Relaxed structures from a DFT study of Mo on Si's site at the Si core of the basal 90° Shockley partial in SiC (P63mc)

They can include metastable forms and reference structures, such as a clean host or a free molecule. Learned potentials proposed many of the starting structures, and made any amorphous part.

The defect in the dipole's cell (C448MoSi447, net moment 2 μB), relaxed in r2SCAN:
896
Lattice="19.5527 -20.1928 -1.5565 17.7566 20.1928 1.5522 0 0 12.3107" pbc="T T T"
Si 8.975 -2.385 -0.185
C 8.89 -5.502 -0.063
C 17.578 -17.966 -0.015
Si 19.369 -17.343 -0.01
C 19.454 -15.449 -0.011
Si 15.938 -14.795 -0.012
Si 21.243 -14.824 -0.012
C 15.969 -12.905 -0.012
C 21.283 -12.922 -0.013
Si 14.205 -12.274 -0.013
Si 19.512 -12.288 -0.012
Si 24.853 -12.312 -0.02
C 14.205 -10.4 -0.013
C 19.521 -10.396 -0.011
C 24.865 -10.401 -0.014
Si 12.43 -9.788 -0.015
Si 17.743 -9.765 -0.011
Si 23.084 -9.758 -0.012
Si 28.434 -9.765 -0.015
C 12.413 -7.914 -0.019
C 17.722 -7.872 -0.01
C 23.076 -7.848 -0.008
C 28.444 -7.837 -0.008
Si 8.884 -7.35 -0.036
Si 14.172 -7.281 -0.012
Si 19.491 -7.241 -0.009
Si 24.858 -7.204 -0.007
Si 30.237 -7.213 -0.015
C 14.131 -5.404 -0.008
C 19.438 -5.351 -0.007
C 24.829 -5.294 -0.001
C 30.265 -5.299 -0.016
Si 10.645 -4.886 -0.019
Si 5.409 -4.811 -0.021
Si 15.876 -4.748 -0.006
Si 21.203 -4.706 -0.007
Si 32.084 -4.694 -0.01
Si 26.621 -4.636 0.037
C 10.654 -3.055 -0.009
C 5.491 -2.925 -0.019
C 15.775 -2.856 0.002
C 21.088 -2.811 -0.009
C 32.166 -2.788 -0.014
Si 13.99 -2.253 0.004
Si 3.791 -2.237 0.01
Si 19.267 -2.197 -0.004
Si 24.653 -2.116 0.017
Si 30.379 -2.115 -0.022
C 13.786 -0.366 0.028
C 19.055 -0.312 -0.001
C 36.009 -0.304 -0.007
C 26.569 -2.715 0.103
C 4.055 -0.345 0.071
Si 5.933 0.243 0.122
Si 11.992 0.229 0.072
Si 27.173 0.534 0.427
Si 9.406 0.205 1.202
C 8.073 -3.026 1.362
Si 25.07 0.542 1.427
C 8.968 2.095 1.413
C 20.232 -17.98 1.532
C 22.119 -15.466 1.529
C 16.806 -15.432 1.526
Si 23.919 -14.852 1.522
Si 18.584 -14.808 1.527
C 13.325 -12.881 1.527
C 18.623 -12.912 1.526
C 23.953 -12.94 1.521
Si 16.856 -12.281 1.526
Si 22.178 -12.296 1.525
C 11.55 -10.407 1.525
C 16.86 -10.397 1.526
C 22.191 -10.396 1.527
C 27.54 -10.412 1.523
Si 9.773 -9.802 1.522
Si 15.085 -9.775 1.526
Si 20.409 -9.762 1.528
Si 25.761 -9.758 1.526
C 9.766 -7.939 1.51
C 15.064 -7.892 1.525
C 20.392 -7.862 1.53
C 25.763 -7.836 1.531
Si 11.531 -7.322 1.525
Si 16.825 -7.256 1.529
Si 22.168 -7.227 1.53
Si 27.551 -7.196 1.536
C 6.257 -5.454 1.515
C 11.51 -5.462 1.529
C 16.774 -5.37 1.532
C 22.12 -5.332 1.533
Si 8.03 -4.875 1.457
Si 13.243 -4.786 1.53
Si 18.528 -4.726 1.533
Si 23.893 -4.678 1.534
Si 29.387 -4.663 1.535
C 2.889 -2.87 1.541
C 13.169 -2.895 1.542
C 18.414 -2.832 1.536
C 23.776 -2.783 1.536
C 29.458 -2.766 1.538
Si 6.373 -2.357 1.526
Si 11.397 -2.31 1.526
Si 16.612 -2.216 1.543
Si 21.939 -2.175 1.534
Si 33.119 -2.175 1.528
C 1.345 -0.317 1.549
C 21.688 -0.292 1.532
C 33.359 -0.282 1.499
Si 19.892 0.329 1.541
Si 35.16 0.335 1.523
Si 29.932 0.391 1.53
C 19.722 2.221 1.543
Si 5.181 2.796 1.544
Si 10.753 2.756 1.516
Si 16.154 2.821 1.547
Si 21.465 2.867 1.541
Si 31.856 2.893 1.543
C 5.248 4.697 1.535
C 10.688 4.659 1.531
C 16.068 4.712 1.543
C 21.394 4.752 1.545
C 31.919 4.78 1.542
Si 7.056 5.306 1.508
Si 12.47 5.314 1.54
Si 17.838 5.355 1.543
Si 28.423 5.462 1.546
C 7.077 7.228 1.527
C 12.444 7.225 1.541
C 17.798 7.251 1.543
C 23.116 7.288 1.546
C 28.425 7.326 1.541
Si 10.655 7.851 1.538
Si 16.013 7.869 1.543
Si 21.34 7.89 1.544
Si 26.65 7.922 1.546
C 10.659 9.769 1.542
C 16.007 9.764 1.544
C 21.328 9.768 1.542
C 26.644 9.782 1.537
Si 14.23 10.4 1.544
Si 19.558 10.397 1.543
Si 24.867 10.387 1.539
C 14.253 12.307 1.547
C 19.572 12.288 1.544
C 24.866 12.254 1.535
Si 16.041 12.929 1.547
Si 21.347 12.901 1.542
C 16.097 14.823 1.549
C 21.39 14.782 1.543
Si 17.892 15.45 1.549
C 27.561 -5.28 1.55
Si 27.665 -2.103 1.612
C 11.156 -0.421 1.593
C 16.393 -0.331 1.56
Si 3.152 0.303 1.567
Si 14.571 0.285 1.584
C 3.353 2.194 1.55
C 14.382 2.178 1.551
C 30.081 2.287 1.557
C 24.902 2.395 1.555
Si 26.655 2.998 1.601
C 26.661 4.853 1.572
Si 23.143 5.409 1.55
C 18.005 17.346 1.555
Si 16.256 17.994 1.552
C 6.746 -0.522 1.758
C 28.169 -0.248 1.763
C 8.278 -0.526 2.472
Si 8.809 -2.356 2.906
Si 8.883 -7.337 3.045
C 8.879 -5.477 3.02
Si 10.619 -4.83 3.049
Si 24.678 -2.12 3.045
C 24.384 -0.238 3.006
C 30.823 -0.249 3.02
Si 7.942 2.718 2.972
C 7.954 4.641 3.026
C 17.577 -17.964 3.064
Si 19.367 -17.341 3.068
C 19.453 -15.448 3.066
Si 15.95 -14.781 3.066
Si 21.241 -14.823 3.066
C 15.977 -12.896 3.066
C 21.282 -12.921 3.064
Si 14.208 -12.275 3.067
Si 19.511 -12.288 3.066
Si 24.855 -12.314 3.058
C 14.207 -10.402 3.066
C 19.52 -10.396 3.067
C 24.867 -10.402 3.064
Si 12.433 -9.792 3.063
Si 17.742 -9.766 3.067
Si 23.085 -9.758 3.066
Si 28.434 -9.765 3.065
C 12.419 -7.924 3.059
C 17.72 -7.874 3.068
C 23.077 -7.847 3.069
C 28.445 -7.838 3.075
Si 14.174 -7.282 3.063
Si 19.49 -7.242 3.069
Si 24.859 -7.203 3.069
Si 30.237 -7.211 3.077
C 14.134 -5.405 3.065
C 19.436 -5.352 3.072
C 24.832 -5.292 3.07
C 30.265 -5.293 3.087
Si 5.41 -4.816 3.065
Si 15.875 -4.746 3.071
Si 21.2 -4.708 3.072
Si 32.09 -4.699 3.076
Si 26.622 -4.628 3.074
C 5.497 -2.939 3.073
C 10.576 -2.935 3.057
C 15.772 -2.852 3.079
C 21.082 -2.815 3.073
C 32.185 -2.804 3.08
C 26.569 -2.695 3.075
Si 3.785 -2.247 3.08
Si 13.981 -2.247 3.086
Si 19.265 -2.199 3.076
Si 30.415 -2.112 3.073
C 13.7 -0.366 3.141
C 3.972 -0.349 3.11
C 19.049 -0.314 3.077
C 36.005 -0.303 3.073
Si 5.766 0.241 3.146
Si 0.505 0.321 3.092
Si 17.248 0.311 3.088
Si 22.543 0.36 3.052
Si 32.567 0.36 3.054
C 6.068 2.131 3.067
C 11.663 2.12 3.087
C 17.07 2.204 3.083
C 22.348 2.249 3.083
C 32.711 2.255 3.075
C 27.526 2.379 3.142
Si 2.487 2.83 3.092
Si 13.454 2.782 3.091
Si 18.824 2.844 3.081
Si 24.061 2.938 3.101
Si 34.485 2.871 3.076
Si 29.277 3.001 3.09
C 13.377 4.68 3.081
C 18.74 4.731 3.082
C 24.026 4.809 3.1
C 29.298 4.854 3.08
Si 9.759 5.277 3.065
Si 15.157 5.334 3.083
Si 20.498 5.376 3.083
Si 31.069 5.438 3.08
Si 25.778 5.454 3.102
C 9.758 7.206 3.075
C 15.123 7.238 3.082
C 20.462 7.264 3.082
C 25.767 7.319 3.088
Si 7.978 7.86 3.07
Si 13.334 7.858 3.082
Si 18.682 7.879 3.082
Si 23.992 7.909 3.084
Si 29.31 7.922 3.08
C 13.333 9.765 3.083
C 18.672 9.766 3.082
C 23.982 9.775 3.079
Si 11.554 10.415 3.082
Si 16.899 10.399 3.083
Si 22.21 10.394 3.081
C 11.571 12.338 3.087
C 16.92 12.297 3.085
C 22.217 12.273 3.08
Si 13.368 12.948 3.085
Si 18.7 12.919 3.084
Si 23.99 12.871 3.073
C 13.414 14.848 3.087
C 18.754 14.808 3.087
Si 20.54 15.428 3.084
Si 15.224 15.466 3.088
C 15.33 17.365 3.089
Si 18.912 17.979 3.094
Si 11.821 0.22 3.188
Si 27.878 0.567 3.447
Si 8.34 0.214 4.293
C 8.058 -3.005 4.496
Si 29.978 0.54 4.481
C 8.796 2.081 4.503
C 20.229 -17.978 4.608
Si 22.036 -17.36 4.611
C 22.118 -15.465 4.604
C 16.805 -15.433 4.605
Si 23.918 -14.85 4.597
Si 18.584 -14.809 4.606
C 13.322 -12.886 4.605
C 18.623 -12.913 4.605
C 23.953 -12.94 4.597
Si 16.857 -12.28 4.606
Si 22.178 -12.296 4.602
C 11.55 -10.406 4.602
C 16.86 -10.397 4.606
C 22.191 -10.396 4.605
C 27.539 -10.413 4.6
Si 9.774 -9.804 4.597
Si 15.085 -9.773 4.604
Si 20.409 -9.761 4.606
Si 25.761 -9.757 4.603
C 9.767 -7.941 4.583
C 15.063 -7.889 4.604
C 20.393 -7.86 4.608
C 25.762 -7.834 4.608
Si 11.529 -7.32 4.589
Si 16.825 -7.255 4.607
Si 22.17 -7.224 4.608
Si 27.547 -7.186 4.612
C 6.258 -5.46 4.597
C 11.508 -5.456 4.582
C 16.773 -5.37 4.61
C 22.126 -5.326 4.61
C 27.537 -5.253 4.622
Si 8.021 -4.866 4.556
Si 13.249 -4.797 4.604
Si 18.528 -4.726 4.611
Si 23.904 -4.671 4.608
Si 29.341 -4.608 4.611
C 2.892 -2.864 4.621
C 13.183 -2.917 4.614
C 18.413 -2.833 4.615
C 23.809 -2.766 4.602
C 29.337 -2.629 4.608
Si 11.416 -2.363 4.627
Si 6.377 -2.298 4.609
Si 16.613 -2.217 4.619
Si 21.951 -2.172 4.606
Si 33.134 -2.176 4.609
C 1.358 -0.317 4.642
C 16.407 -0.331 4.626
C 21.698 -0.292 4.59
C 33.375 -0.284 4.602
Si 14.596 0.287 4.642
Si 19.894 0.328 4.608
Si 35.166 0.337 4.615
Si 25.1 0.393 4.59
C 3.367 2.188 4.635
C 14.398 2.18 4.624
C 19.718 2.221 4.619
C 24.951 2.292 4.628
C 30.142 2.393 4.618
Si 10.683 2.684 4.599
Si 5.201 2.782 4.628
Si 16.162 2.824 4.622
Si 21.459 2.867 4.619
Si 31.893 2.938 4.616
C 10.655 4.618 4.611
C 5.255 4.686 4.615
C 16.072 4.714 4.621
C 21.391 4.753 4.622
C 26.658 4.844 4.64
C 31.941 4.81 4.617
Si 7.063 5.293 4.588
Si 12.453 5.294 4.617
Si 17.84 5.357 4.621
Si 23.136 5.422 4.626
Si 28.423 5.454 4.627
C 7.08 7.22 4.604
C 12.436 7.214 4.618
C 17.8 7.252 4.621
C 23.112 7.296 4.623
C 28.424 7.321 4.621
Si 10.653 7.851 4.615
Si 16.014 7.87 4.621
Si 21.337 7.893 4.621
Si 26.65 7.923 4.622
C 10.659 9.768 4.619
C 16.008 9.764 4.621
C 21.326 9.77 4.62
C 26.644 9.781 4.614
Si 14.231 10.402 4.621
Si 19.556 10.398 4.621
Si 24.868 10.389 4.616
C 14.253 12.309 4.623
C 19.571 12.288 4.622
C 24.867 12.259 4.611
Si 16.042 12.929 4.624
Si 21.346 12.9 4.62
C 16.097 14.824 4.626
C 21.389 14.781 4.621
Si 17.893 15.451 4.626
C 18.006 17.349 4.632
Si 16.256 17.994 4.629
Si 27.374 -2.068 4.663
C 6.594 -0.402 4.688
Si 3.179 0.298 4.667
Si 26.662 2.985 4.66
C 11.026 -0.534 4.837
C 26.857 -0.234 4.755
C 9.484 -0.554 5.513
Si 8.975 -2.385 5.97
C 17.576 -17.965 6.143
Si 19.368 -17.343 6.147
C 19.453 -15.449 6.145
Si 15.939 -14.794 6.142
Si 21.242 -14.824 6.144
C 15.971 -12.904 6.143
C 21.283 -12.922 6.143
Si 14.207 -12.272 6.142
Si 19.512 -12.288 6.144
Si 24.853 -12.312 6.136
C 14.205 -10.399 6.142
C 19.521 -10.396 6.144
C 24.865 -10.4 6.142
Si 12.43 -9.787 6.14
Si 17.743 -9.765 6.145
Si 23.084 -9.758 6.144
Si 28.434 -9.765 6.14
C 12.413 -7.914 6.136
C 17.722 -7.872 6.146
C 23.076 -7.847 6.147
C 28.444 -7.836 6.146
Si 8.884 -7.35 6.12
Si 14.172 -7.281 6.143
Si 19.491 -7.241 6.147
Si 24.857 -7.203 6.147
Si 30.237 -7.212 6.138
C 8.89 -5.502 6.092
C 14.131 -5.404 6.147
C 19.438 -5.35 6.149
C 30.265 -5.296 6.133
Si 10.645 -4.886 6.136
Si 5.409 -4.811 6.134
Si 15.876 -4.748 6.15
Si 21.203 -4.706 6.149
Si 32.085 -4.693 6.143
C 10.654 -3.055 6.147
C 5.491 -2.925 6.137
C 21.088 -2.811 6.149
C 32.17 -2.789 6.137
Si 30.385 -2.107 6.128
C 24.255 -0.255 6.12
C 30.688 -0.216 6.068
Si 22.499 0.353 6.14
Si 32.514 0.37 6.118
C 11.689 2.121 6.143
Si 7.953 2.722 6.091
C 7.958 4.644 6.126
Si 9.759 5.281 6.145
Si 7.978 7.86 6.147
C 24.828 -5.293 6.153
Si 26.617 -4.634 6.177
C 15.775 -2.857 6.158
C 26.556 -2.71 6.225
Si 13.99 -2.253 6.159
Si 3.79 -2.237 6.166
Si 19.268 -2.198 6.153
Si 24.646 -2.119 6.169
C 13.786 -0.366 6.184
C 4.055 -0.345 6.227
C 19.057 -0.312 6.157
C 36.008 -0.303 6.153
Si 11.992 0.229 6.227
Si 0.498 0.323 6.169
Si 17.242 0.311 6.168
C 6.099 2.14 6.184
C 17.068 2.204 6.164
C 22.345 2.248 6.153
C 32.704 2.257 6.152
C 27.506 2.367 6.206
Si 13.466 2.794 6.154
Si 18.825 2.841 6.161
Si 24.061 2.939 6.151
Si 34.483 2.869 6.156
Si 29.267 2.955 6.166
C 13.382 4.687 6.156
C 18.74 4.729 6.161
C 24.026 4.809 6.156
C 29.291 4.826 6.164
Si 15.16 5.338 6.158
Si 20.5 5.374 6.161
Si 31.063 5.428 6.157
Si 25.776 5.462 6.167
C 9.759 7.208 6.152
C 15.124 7.239 6.159
C 20.463 7.263 6.161
C 25.766 7.325 6.16
Si 13.335 7.857 6.156
Si 18.683 7.879 6.161
Si 23.991 7.911 6.161
Si 29.311 7.925 6.157
C 13.335 9.762 6.159
C 18.672 9.766 6.16
C 23.982 9.776 6.156
Si 11.557 10.41 6.159
Si 16.899 10.399 6.161
Si 22.21 10.394 6.158
C 11.577 12.327 6.163
C 16.919 12.297 6.163
C 22.217 12.273 6.158
Si 13.371 12.945 6.164
Si 18.7 12.919 6.162
Si 23.991 12.868 6.152
C 13.421 14.844 6.167
C 18.754 14.809 6.164
Si 20.54 15.431 6.163
Si 15.227 15.464 6.166
C 15.339 17.362 6.169
Si 18.913 17.98 6.175
Si 5.932 0.243 6.278
Si 27.182 0.541 6.446
Si 9.406 0.205 7.357
C 8.073 -3.026 7.518
Si 8.03 -4.875 7.612
C 28.225 -0.334 7.634
Si 25.1 0.543 7.589
C 8.968 2.095 7.568
C 20.23 -17.98 7.689
C 22.119 -15.467 7.685
C 16.803 -15.434 7.682
Si 23.919 -14.852 7.677
Si 18.582 -14.809 7.682
C 13.329 -12.877 7.682
C 18.622 -12.913 7.682
C 23.953 -12.94 7.677
Si 16.856 -12.282 7.682
Si 22.178 -12.296 7.681
C 11.55 -10.406 7.681
C 16.86 -10.398 7.682
C 22.191 -10.395 7.683
C 27.54 -10.412 7.678
Si 9.773 -9.804 7.678
Si 15.085 -9.775 7.682
Si 20.409 -9.762 7.684
Si 25.761 -9.757 7.681
C 9.765 -7.94 7.666
C 15.064 -7.892 7.681
C 20.392 -7.862 7.686
C 25.763 -7.835 7.685
Si 11.53 -7.323 7.681
Si 16.825 -7.256 7.685
Si 22.169 -7.226 7.686
Si 27.55 -7.193 7.69
C 6.257 -5.454 7.671
C 11.51 -5.462 7.684
C 16.774 -5.37 7.688
C 22.122 -5.33 7.688
C 27.56 -5.273 7.699
Si 13.243 -4.786 7.685
Si 18.528 -4.726 7.689
Si 23.896 -4.677 7.69
Si 29.394 -4.672 7.69
C 2.889 -2.87 7.697
C 13.169 -2.895 7.698
C 18.414 -2.832 7.692
C 23.782 -2.78 7.695
C 29.469 -2.784 7.688
Si 6.373 -2.357 7.681
Si 11.397 -2.31 7.682
Si 16.612 -2.216 7.699
Si 21.943 -2.174 7.692
Si 33.115 -2.176 7.683
Si 27.672 -2.132 7.699
C 11.156 -0.421 7.748
C 1.344 -0.317 7.707
C 16.393 -0.331 7.716
C 21.698 -0.291 7.692
C 33.35 -0.281 7.665
Si 3.152 0.303 7.723
Si 14.571 0.285 7.739
Si 19.896 0.329 7.699
Si 35.156 0.336 7.685
Si 29.942 0.391 7.656
C 3.353 2.194 7.707
C 14.383 2.178 7.706
C 19.726 2.221 7.699
C 30.083 2.291 7.698
C 24.911 2.393 7.703
Si 5.181 2.796 7.7
Si 10.753 2.757 7.671
Si 16.154 2.821 7.702
Si 21.469 2.867 7.697
Si 31.858 2.895 7.692
Si 26.646 3.036 7.722
C 5.248 4.697 7.691
C 10.688 4.659 7.686
C 16.068 4.712 7.699
C 21.396 4.752 7.701
C 31.922 4.782 7.695
C 26.658 4.88 7.709
Si 7.056 5.306 7.664
Si 12.47 5.314 7.695
Si 17.838 5.356 7.699
Si 23.146 5.408 7.705
Si 28.428 5.467 7.7
C 7.077 7.228 7.682
C 12.444 7.225 7.696
C 17.798 7.251 7.699
C 23.118 7.287 7.701
C 28.427 7.33 7.696
Si 10.655 7.851 7.693
Si 16.013 7.869 7.699
Si 21.341 7.89 7.699
Si 26.65 7.922 7.7
C 10.659 9.769 7.697
C 16.007 9.764 7.7
C 21.328 9.767 7.698
C 26.644 9.782 7.692
Si 14.23 10.4 7.699
Si 19.558 10.397 7.699
Si 24.867 10.387 7.694
C 14.253 12.307 7.702
C 19.572 12.288 7.7
C 24.866 12.254 7.69
Si 16.041 12.929 7.702
Si 21.347 12.901 7.697
C 16.097 14.823 7.705
C 21.39 14.782 7.698
Si 17.893 15.45 7.705
C 18.005 17.346 7.711
Si 16.257 17.994 7.708
C 6.746 -0.522 7.914
C 8.278 -0.526 8.627
Si 8.809 -2.356 9.061
Si 7.942 2.719 9.127
C 17.57 -17.965 9.22
Si 19.363 -17.342 9.224
C 19.45 -15.449 9.222
Si 15.946 -14.785 9.222
Si 21.24 -14.823 9.221
C 15.975 -12.899 9.222
C 21.281 -12.921 9.22
Si 14.209 -12.275 9.223
Si 19.51 -12.289 9.221
Si 24.855 -12.314 9.214
C 14.207 -10.402 9.222
C 19.52 -10.396 9.222
C 24.867 -10.401 9.219
Si 12.433 -9.792 9.219
Si 17.742 -9.767 9.222
Si 23.085 -9.757 9.222
Si 28.433 -9.765 9.22
C 12.419 -7.924 9.214
C 17.721 -7.874 9.223
C 23.078 -7.845 9.224
C 28.443 -7.836 9.229
Si 8.883 -7.337 9.2
Si 14.174 -7.282 9.219
Si 19.49 -7.242 9.225
Si 24.862 -7.201 9.225
Si 30.238 -7.215 9.232
C 8.879 -5.478 9.175
C 14.134 -5.405 9.22
C 19.437 -5.352 9.227
C 24.837 -5.287 9.226
C 30.267 -5.303 9.242
Si 5.41 -4.816 9.22
Si 10.619 -4.83 9.205
Si 15.875 -4.746 9.227
Si 21.202 -4.708 9.227
Si 32.089 -4.701 9.23
Si 26.63 -4.622 9.229
C 5.497 -2.939 9.228
C 10.576 -2.935 9.212
C 15.772 -2.853 9.234
C 21.084 -2.815 9.229
C 32.18 -2.804 9.234
C 26.593 -2.672 9.227
Si 3.785 -2.247 9.236
Si 13.981 -2.247 9.242
Si 19.266 -2.199 9.232
Si 24.692 -2.118 9.205
Si 30.405 -2.124 9.23
C 19.049 -0.315 9.231
C 30.773 -0.252 9.185
C 35.999 -0.303 9.232
C 24.411 -0.236 9.175
Si 0.502 0.321 9.249
Si 17.248 0.311 9.243
Si 22.555 0.362 9.214
Si 32.538 0.361 9.215
C 6.068 2.131 9.223
C 11.663 2.12 9.242
C 17.071 2.204 9.239
C 22.356 2.249 9.238
C 32.7 2.254 9.231
Si 2.486 2.83 9.248
Si 13.453 2.782 9.246
Si 18.825 2.844 9.236
Si 34.479 2.869 9.232
Si 29.285 3.001 9.241
C 7.954 4.641 9.181
C 13.377 4.68 9.236
C 18.741 4.731 9.237
C 29.309 4.861 9.233
Si 9.759 5.278 9.221
Si 15.157 5.335 9.238
Si 20.5 5.375 9.238
Si 31.073 5.442 9.234
C 9.758 7.206 9.231
C 15.122 7.238 9.238
C 20.463 7.264 9.238
C 25.769 7.319 9.244
Si 7.978 7.861 9.225
Si 13.334 7.859 9.237
Si 18.683 7.879 9.237
Si 23.993 7.909 9.24
Si 29.312 7.923 9.236
C 13.333 9.765 9.239
C 18.672 9.766 9.237
C 23.983 9.774 9.234
Si 11.554 10.415 9.237
Si 16.899 10.399 9.238
Si 22.211 10.393 9.236
C 11.57 12.338 9.24
C 16.919 12.297 9.24
C 22.217 12.273 9.235
Si 13.368 12.948 9.24
Si 18.7 12.919 9.24
Si 23.991 12.871 9.229
C 13.413 14.848 9.241
C 18.754 14.808 9.242
Si 20.539 15.429 9.24
Si 15.223 15.466 9.243
C 15.328 17.365 9.245
C 13.7 -0.366 9.296
C 3.973 -0.349 9.265
Si 5.766 0.24 9.302
Si 11.821 0.22 9.343
C 27.517 2.51 9.27
Si 24.072 2.934 9.258
C 24.031 4.805 9.255
Si 25.782 5.454 9.258
Si 18.912 17.98 9.251
Mo 27.697 0.519 9.429
Si 8.34 0.214 10.449
C 9.767 -7.942 10.739
Si 11.529 -7.32 10.744
C 11.508 -5.456 10.737
Si 8.021 -4.866 10.711
C 8.058 -3.005 10.651
C 21.696 -0.292 10.742
Si 29.89 0.526 10.65
C 8.796 2.081 10.658
Si 7.063 5.293 10.743
C 20.229 -17.979 10.762
Si 22.036 -17.36 10.765
C 22.118 -15.465 10.758
C 16.802 -15.436 10.761
Si 23.918 -14.85 10.752
Si 18.582 -14.81 10.762
C 13.322 -12.889 10.761
C 18.622 -12.914 10.761
C 23.953 -12.939 10.752
Si 16.856 -12.282 10.761
Si 22.178 -12.296 10.758
C 11.55 -10.407 10.758
C 16.86 -10.397 10.762
C 22.191 -10.395 10.76
C 27.539 -10.413 10.755
Si 9.774 -9.805 10.753
Si 15.085 -9.773 10.76
Si 20.41 -9.761 10.761
Si 25.761 -9.757 10.759
C 15.063 -7.889 10.76
C 20.394 -7.86 10.763
C 25.762 -7.834 10.764
Si 16.825 -7.255 10.762
Si 22.171 -7.223 10.763
Si 27.546 -7.185 10.768
C 6.258 -5.46 10.752
C 16.773 -5.37 10.765
C 22.129 -5.325 10.765
C 27.538 -5.251 10.781
Si 13.249 -4.797 10.759
Si 18.528 -4.726 10.766
Si 23.908 -4.669 10.765
Si 29.347 -4.621 10.769
C 2.892 -2.865 10.776
C 13.183 -2.917 10.769
C 18.413 -2.833 10.77
C 23.817 -2.765 10.759
C 29.349 -2.659 10.77
Si 11.416 -2.363 10.782
Si 6.377 -2.298 10.764
Si 16.613 -2.217 10.773
Si 21.955 -2.172 10.762
Si 33.125 -2.177 10.765
C 6.594 -0.402 10.843
C 1.359 -0.317 10.796
C 16.406 -0.331 10.78
C 33.352 -0.284 10.761
Si 3.179 0.298 10.822
Si 14.596 0.287 10.797
Si 19.893 0.328 10.761
Si 35.153 0.336 10.771
Si 25.14 0.392 10.772
C 3.367 2.188 10.79
C 14.398 2.18 10.779
C 19.72 2.221 10.773
C 24.955 2.292 10.793
C 30.123 2.381 10.78
Si 10.683 2.684 10.755
Si 5.202 2.782 10.783
Si 16.161 2.824 10.777
Si 21.462 2.867 10.774
Si 31.88 2.929 10.774
Si 26.659 2.991 10.836
C 10.655 4.618 10.766
C 5.255 4.686 10.771
C 16.072 4.714 10.776
C 21.393 4.753 10.776
C 31.935 4.805 10.773
C 26.659 4.85 10.806
Si 12.452 5.294 10.772
Si 17.84 5.357 10.776
Si 23.14 5.421 10.782
Si 28.428 5.452 10.782
C 7.08 7.22 10.76
C 12.436 7.214 10.774
C 17.8 7.252 10.776
C 23.114 7.294 10.778
C 28.426 7.32 10.776
Si 10.653 7.852 10.77
Si 16.014 7.87 10.776
Si 21.339 7.893 10.777
Si 26.652 7.919 10.78
C 10.659 9.769 10.774
C 16.008 9.765 10.777
C 21.327 9.769 10.775
C 26.644 9.779 10.77
Si 14.23 10.403 10.777
Si 19.557 10.398 10.776
Si 24.869 10.388 10.772
C 14.252 12.309 10.779
C 19.571 12.287 10.778
C 24.868 12.258 10.767
Si 16.041 12.93 10.779
Si 21.346 12.9 10.775
C 16.096 14.824 10.781
C 21.389 14.78 10.777
Si 17.892 15.451 10.782
C 18.004 17.349 10.788
Si 16.252 17.994 10.786
Si 27.411 -2.098 10.852
C 11.026 -0.534 10.992
C 26.907 -0.294 11.089
C 9.484 -0.554 11.668
C 30.635 -0.222 12.238
Si 7.953 2.722 12.246
C 24.241 -0.256 12.273
Si 0.498 0.322 12.322
Si 17.241 0.311 12.323
Si 22.493 0.353 12.291
Si 32.488 0.368 12.279
C 6.099 2.14 12.339
C 11.689 2.121 12.298
C 17.068 2.204 12.319
C 22.343 2.248 12.309
C 32.694 2.254 12.31
Si 13.466 2.794 12.309
Si 18.824 2.841 12.315
Si 24.06 2.941 12.314
Si 29.26 2.948 12.332
Si 34.477 2.866 12.313
C 7.958 4.644 12.281
C 13.382 4.687 12.312
C 18.74 4.729 12.315
C 24.026 4.809 12.315
C 29.289 4.821 12.323
Si 9.759 5.281 12.3
Si 15.16 5.338 12.313
Si 20.5 5.374 12.316
Si 31.06 5.425 12.314
Si 25.779 5.453 12.337
C 9.759 7.208 12.308
C 15.124 7.239 12.314
C 20.463 7.264 12.316
C 25.767 7.319 12.322
Si 7.978 7.86 12.302
Si 13.335 7.857 12.312
Si 18.683 7.879 12.315
Si 23.992 7.909 12.317
Si 29.31 7.923 12.313
C 13.335 9.762 12.314
C 18.672 9.766 12.315
C 23.983 9.774 12.312
Si 11.557 10.41 12.315
Si 16.898 10.399 12.316
Si 22.211 10.393 12.314
C 11.577 12.325 12.32
C 16.919 12.298 12.318
C 22.217 12.272 12.313
Si 13.37 12.945 12.32
Si 18.7 12.919 12.317
Si 23.991 12.868 12.308
C 13.419 14.845 12.323
C 18.754 14.809 12.319
Si 20.54 15.431 12.318
Si 15.226 15.465 12.322
C 15.334 17.364 12.325
Si 18.913 17.98 12.33
C 27.505 2.355 12.385
